Relaxed structures from a DFT study of Ti on Al's site at the antiphase boundary on (110) in AlAs (F-43m)

They can include metastable forms and reference structures, such as a clean host or a free molecule. Learned potentials proposed many of the starting structures, and made any amorphous part.

A guest at one site (Al107As108Ti, charge +1), relaxed in r2SCAN:
216
Lattice="0 11.3577 0 -12.0466 0 0 0 0 36.3408" pbc="T T T"
Al -10.039 3.057 0.902
Al -6.023 3.057 0.902
Al -2.008 3.057 0.902
As -8.031 4.474 0.888
As -4.016 4.474 0.888
As 0 4.474 0.89
Al -10.039 8.736 0.902
Al -6.023 8.736 0.902
Al -2.008 8.736 0.902
As -8.031 10.152 0.888
As -4.015 10.152 0.888
As 0 10.152 0.889
Al -8.031 0.219 2.883
Al -4.015 0.219 2.883
Al 0 0.219 2.883
As -10.039 1.635 2.922
As -6.023 1.634 2.921
As -2.008 1.635 2.922
Al -8.031 5.898 2.882
Al -4.016 5.898 2.883
Al 0 5.898 2.885
As -10.039 7.313 2.922
As -6.023 7.314 2.921
As -2.008 7.313 2.922
Al -10.039 3.078 4.92
Al -6.023 3.078 4.92
Al -2.008 3.078 4.92
As -8.031 4.481 4.876
As -4.016 4.481 4.876
As 0 4.482 4.881
Al -10.039 8.756 4.921
Al -6.023 8.757 4.92
Al -2.008 8.756 4.921
As -8.031 10.16 4.877
As -4.015 10.16 4.877
As 0 10.16 4.877
As -10.039 1.541 6.886
As -6.023 1.541 6.886
As -2.008 1.541 6.886
As -10.038 7.22 6.888
As -6.023 7.221 6.886
As -2.009 7.22 6.888
Al -8.031 0.083 6.974
Al -4.016 0.083 6.974
Al 0 0.083 6.974
Al -8.03 5.761 6.973
Al -4.017 5.762 6.973
Al 0 5.765 6.977
As -10.038 2.714 9.049
As -6.023 2.711 9.049
As -2.009 2.714 9.048
Al -8.03 4.172 8.952
Al -4.017 4.172 8.952
Al 0 4.17 8.957
As -6.023 8.393 9.048
Al -8.031 9.851 8.953
Al -4.016 9.851 8.953
Al 0 9.851 8.953
As -10.039 8.393 9.05
As -2.008 8.393 9.05
Al -10.038 1.176 11
Al -6.023 1.178 11.004
Al -2.009 1.176 11
Al -10.034 6.86 11.005
Al -6.023 6.862 11.005
Al -2.013 6.86 11.005
As -8.029 5.455 11.059
As -4.017 5.455 11.059
As 0 5.46 11.063
As -8.032 11.131 11.061
As -4.015 11.131 11.061
As 0 11.131 11.062
As -10.033 2.623 13.013
As -6.024 2.622 13.015
As -2.014 2.622 13.013
Al -8.025 4.043 13.043
Al -4.022 4.043 13.043
Al 0 4.019 13.028
As -10.039 8.302 13.018
As -6.023 8.303 13.019
As -2.008 8.302 13.018
Al -8.029 9.721 13.049
Al -4.018 9.721 13.049
Al 0 9.718 13.048
Al -10.038 1.188 15.008
Al -6.024 1.211 15.031
Al -2.009 1.188 15.008
Al -10.009 6.904 15.041
Al -6.023 6.894 15.037
Al -2.038 6.904 15.041
As -8.026 5.463 15.05
As -4.021 5.463 15.05
As 0 5.475 15.052
As -8.026 11.143 15.057
As -4.021 11.143 15.057
As 0 11.138 15.056
As -10.02 2.611 17.06
As -6.023 2.616 17.06
As -2.027 2.611 17.06
Ti 0 4.036 17.06
Al -8.004 4.071 17.06
Al -4.043 4.071 17.06
As -10.038 8.309 17.06
As -6.024 8.303 17.06
As -2.009 8.309 17.06
Al -8.026 9.73 17.06
Al -4.021 9.729 17.06
Al 0 9.727 17.06
Al -10.038 1.188 19.111
Al -6.023 1.211 19.089
Al -2.009 1.188 19.111
As -8.026 5.463 19.069
As -4.021 5.463 19.069
As 0 5.475 19.068
Al -10.009 6.904 19.078
Al -6.024 6.894 19.083
Al -2.038 6.904 19.078
As -8.026 11.142 19.062
As -4.021 11.142 19.062
As 0 11.138 19.063
As -10.033 2.623 21.106
As -6.024 2.622 21.104
As -2.014 2.623 21.106
Al -8.025 4.043 21.076
Al -4.022 4.043 21.076
Al 0 4.019 21.091
As -10.039 8.302 21.101
As -6.023 8.303 21.101
As -2.008 8.302 21.101
Al -8.029 9.721 21.07
Al -4.018 9.721 21.07
Al 0 9.718 21.071
Al -10.038 1.176 23.12
Al -6.024 1.178 23.115
Al -2.009 1.176 23.12
As -8.03 5.455 23.06
As -4.017 5.455 23.06
As 0 5.461 23.056
Al -10.034 6.86 23.115
Al -6.023 6.862 23.115
Al -2.013 6.86 23.115
As -8.032 11.131 23.058
As -4.015 11.131 23.058
As 0 11.132 23.057
As -10.038 2.713 25.071
As -6.023 2.711 25.07
As -2.009 2.713 25.071
As -10.039 8.393 25.069
As -6.023 8.393 25.071
As -2.008 8.393 25.069
Al -8.03 4.172 25.167
Al -4.017 4.172 25.167
Al 0 4.169 25.163
Al -8.031 9.851 25.167
Al -4.016 9.851 25.167
Al 0 9.851 25.166
Al -8.031 0.083 27.146
Al -4.016 0.083 27.146
Al 0 0.083 27.146
Al -8.03 5.762 27.146
Al -4.017 5.761 27.146
Al 0 5.765 27.142
As -10.039 1.541 27.234
As -6.023 1.541 27.234
As -2.008 1.541 27.234
As -10.038 7.22 27.232
As -6.023 7.221 27.234
As -2.009 7.22 27.232
Al -10.039 3.078 29.199
Al -6.023 3.078 29.199
Al -2.008 3.078 29.199
As -8.031 4.481 29.243
As -4.016 4.481 29.243
As 0 4.482 29.239
Al -10.039 8.756 29.199
Al -6.023 8.757 29.199
Al -2.008 8.756 29.199
As -8.032 10.16 29.243
As -4.015 10.16 29.243
As 0 10.16 29.242
Al -8.031 0.219 31.237
Al -4.015 0.219 31.237
Al 0 0.219 31.236
As -10.039 1.635 31.198
As -6.023 1.634 31.198
As -2.008 1.635 31.198
Al -8.031 5.898 31.237
Al -4.016 5.898 31.237
Al 0 5.898 31.235
As -10.039 7.313 31.197
As -6.023 7.314 31.198
As -2.008 7.313 31.197
Al -10.039 3.057 33.217
Al -6.023 3.057 33.218
Al -2.008 3.057 33.217
As -8.031 4.474 33.231
As -4.016 4.474 33.231
As 0 4.474 33.23
Al -10.039 8.736 33.217
Al -6.023 8.736 33.218
Al -2.008 8.736 33.217
As -8.031 10.153 33.231
As -4.015 10.153 33.231
As 0 10.153 33.231
Al -8.031 0.217 35.23
Al -4.015 0.217 35.23
Al 0 0.217 35.23
As -10.039 1.636 35.23
As -6.023 1.636 35.23
As -2.008 1.636 35.23
Al -8.031 5.896 35.23
Al -4.016 5.896 35.23
Al 0 5.896 35.23
As -10.039 7.315 35.23
As -6.023 7.315 35.23
As -2.008 7.315 35.23
